Relaxed structures: Pm-3m Ti3AlN(100) on Fm-3m Cu(100)

2 cells of Ti3AlN(100) on 5 of Cu(100), with [01-1] along [01-3]; the film is strained by −2.9% and −2.9% in the plane and +3.3% along its normal. The learned potential PET-MAD placed the film on the substrate, for up to three pairs of terminations. DFT then relaxed up to 6 Å on each side of the interface, with the rest of the substrate held and the rest of the film rigid, and the same atoms of each slab alone.

The interface (6 Al, 35 Cu, 6 N and 18 Ti atoms), relaxed in r2SCAN+rVV10:
65
Lattice="2.5239 5.0479 0 -5.0479 2.5239 0 0 0 38.4" pbc="T T F"
Cu -2.524 2.523 7.507
Cu 0 2.523 7.507
Cu -2.524 5.047 7.507
Cu 0 5.047 7.507
Cu -2.524 7.57 7.507
Cu -1.263 1.261 9.225
Cu -3.787 3.784 9.225
Cu -1.263 3.784 9.225
Cu 1.261 3.784 9.225
Cu -1.263 6.308 9.225
Cu 0.001 0.001 11.003
Cu -2.523 2.525 11.003
Cu 0.001 2.525 11.003
Cu -2.523 5.049 11.003
Cu 0.001 5.049 11.003
Cu -1.262 1.262 12.757
Cu -3.786 3.786 12.757
Cu -1.262 3.786 12.757
Cu 1.262 3.786 12.757
Cu -1.262 6.31 12.757
Cu -5.039 2.535 14.541
Cu -2.532 2.512 14.541
Cu -0.011 2.532 14.541
Cu -2.524 5.048 14.504
Cu 0.011 5.039 14.541
Cu -1.262 1.261 16.322
Cu -3.776 3.822 16.299
Cu -1.298 3.795 16.299
Cu 1.298 3.775 16.299
Cu -1.272 6.273 16.299
Cu -4.997 2.535 18.04
Cu -2.575 2.511 18.041
Cu -0.011 2.574 18.041
Cu 0.012 4.996 18.04
Cu -2.524 5.047 18.222
Ti -1.392 3.308 20.225
Ti -4.261 3.915 20.225
Ti 1.394 4.259 20.225
Ti -0.786 6.176 20.225
N -2.523 5.046 20.293
N -1.261 1.259 20.552
Ti -2.522 5.045 22.461
Ti -1.261 1.259 22.56
Al -3.785 2.521 22.557
Al 0.001 3.783 22.557
Ti 0.705 1.684 24.631
Ti -1.685 3.224 24.631
Ti 1.689 4.341 24.631
N -2.523 5.045 24.639
Ti -0.702 5.882 24.631
N -1.261 1.259 24.68
Ti -1.259 1.259 26.787
Al -3.786 2.52 26.756
Al 0 3.782 26.756
Ti -2.521 5.045 26.787
N -1.265 1.259 28.887
Ti 0.628 1.889 28.892
Ti -1.892 3.154 28.89
Ti 1.894 4.416 28.89
N -2.527 5.045 28.887
Ti -0.634 5.674 28.892
Al -3.785 2.524 30.928
Al 0.001 3.786 30.928
Ti -1.261 1.261 30.955
Ti -2.523 5.047 30.955

The strained slab of Pm-3m Ti3AlN(100) alone (6 Al, 6 N and 18 Ti atoms), relaxed in r2SCAN+rVV10:
30
Lattice="2.5239 5.0479 0 -5.0479 2.5239 0 0 0 24" pbc="T T F"
N -1.26 1.255 6.629
N -2.522 5.041 6.629
Ti 0.657 1.812 6.924
Ti -1.817 3.173 6.923
Ti 1.821 4.385 6.924
Ti -0.654 5.746 6.924
Ti -1.26 1.255 8.919
Al -3.784 2.517 8.87
Al 0.002 3.779 8.87
Ti -2.522 5.041 8.919
Ti 0.712 1.651 11.03
Ti -1.655 3.226 11.03
Ti 1.66 4.331 11.03
Ti -0.707 5.907 11.03
N -1.26 1.255 11.06
N -2.522 5.041 11.06
Ti -1.258 1.255 13.194
Al -3.784 2.517 13.163
Al 0.001 3.779 13.163
Ti -2.52 5.041 13.194
N -1.264 1.255 15.294
Ti 0.629 1.885 15.299
Ti -1.891 3.15 15.297
Ti 1.895 4.412 15.297
N -2.526 5.041 15.294
Ti -0.633 5.671 15.299
Al -3.783 2.52 17.335
Al 0.003 3.782 17.335
Ti -1.26 1.257 17.362
Ti -2.522 5.043 17.362

The interface (6 Al, 35 Cu, 6 N and 18 Ti atoms), relaxed in r2SCAN+rVV10:
65
Lattice="2.5239 5.0479 0 -5.0479 2.5239 0 0 0 38.4" pbc="T T F"
Cu -2.524 2.523 7.494
Cu 0 2.523 7.494
Cu -2.524 5.047 7.494
Cu 0 5.047 7.494
Cu -2.524 7.57 7.494
Cu -1.263 1.261 9.212
Cu -3.787 3.784 9.212
Cu -1.263 3.784 9.212
Cu 1.261 3.784 9.212
Cu -1.263 6.308 9.212
Cu 0.001 0.001 10.99
Cu -2.523 2.525 10.99
Cu 0.001 2.525 10.99
Cu -2.523 5.049 10.99
Cu 0.001 5.049 10.99
Cu -1.262 1.262 12.744
Cu -3.786 3.786 12.744
Cu -1.262 3.786 12.744
Cu 1.262 3.786 12.744
Cu -1.262 6.31 12.744
Cu -2.524 2.529 14.527
Cu -0.002 2.517 14.524
Cu -0.002 5.047 14.506
Cu -2.529 5.054 14.537
Cu -2.523 7.561 14.533
Cu -1.281 1.231 16.279
Cu -3.795 3.786 16.299
Cu -1.24 3.809 16.283
Cu 1.235 3.793 16.319
Cu -1.246 6.297 16.312
Cu -2.487 2.546 18.012
Cu -0.039 2.497 18.055
Cu -2.546 5.074 18.061
Cu -2.513 7.526 18.065
Cu -0.006 5.059 18.276
Al -0.81 1.033 20.049
Al -1.64 3.985 20.013
Ti -3.573 1.878 20.216
Ti 1.104 3.356 20.205
N -3.153 2.087 22.311
Ti -1.124 2.396 22.261
N 0.685 3.351 22.296
Ti -3.365 4.109 22.266
Ti -0.341 5.122 22.253
Ti -2.635 6.917 22.402
Ti -3.119 2.164 24.44
Ti 0.615 3.409 24.434
Al -0.628 0.898 24.541
Al -1.88 4.674 24.508
N -3.151 2.163 26.573
Ti -1.258 2.793 26.588
N 0.635 3.425 26.573
Ti -3.781 4.057 26.588
Ti 0.005 5.319 26.588
Ti -2.521 6.579 26.588
Al -0.625 0.902 28.705
Ti -3.15 2.165 28.701
Ti 0.635 3.427 28.701
Al -1.887 4.688 28.705
Ti -1.259 2.796 30.634
Ti -3.783 4.057 30.631
Ti 0.003 5.319 30.631
Ti -2.521 6.582 30.634
N -3.15 2.164 30.981
N 0.635 3.426 30.981

The strained slab of Pm-3m Ti3AlN(100) alone (6 Al, 6 N and 18 Ti atoms), relaxed in r2SCAN+rVV10:
30
Lattice="2.5239 5.0479 0 -5.0479 2.5239 0 0 0 24" pbc="T T F"
Al -0.655 0.885 6.634
Ti -3.179 2.147 6.631
Ti 0.607 3.409 6.631
Al -1.917 4.671 6.634
N -3.179 2.147 8.697
Ti -1.286 2.777 8.714
N 0.607 3.409 8.697
Ti -3.809 4.04 8.713
Ti -0.025 5.301 8.713
Ti -2.549 6.564 8.714
Al -0.655 0.884 10.812
Ti -3.179 2.146 10.816
Ti 0.607 3.408 10.816
Al -1.917 4.67 10.812
N -3.18 2.147 12.934
Ti -1.287 2.776 12.949
N 0.606 3.409 12.934
Ti -3.81 4.04 12.949
Ti -0.024 5.302 12.949
Ti -2.549 6.562 12.949
Al -0.654 0.885 15.065
Ti -3.179 2.148 15.062
Ti 0.607 3.41 15.062
Al -1.916 4.671 15.065
Ti -1.288 2.779 16.995
Ti -3.812 4.04 16.991
Ti -0.026 5.302 16.991
Ti -2.55 6.565 16.995
N -3.179 2.147 17.341
N 0.607 3.409 17.341
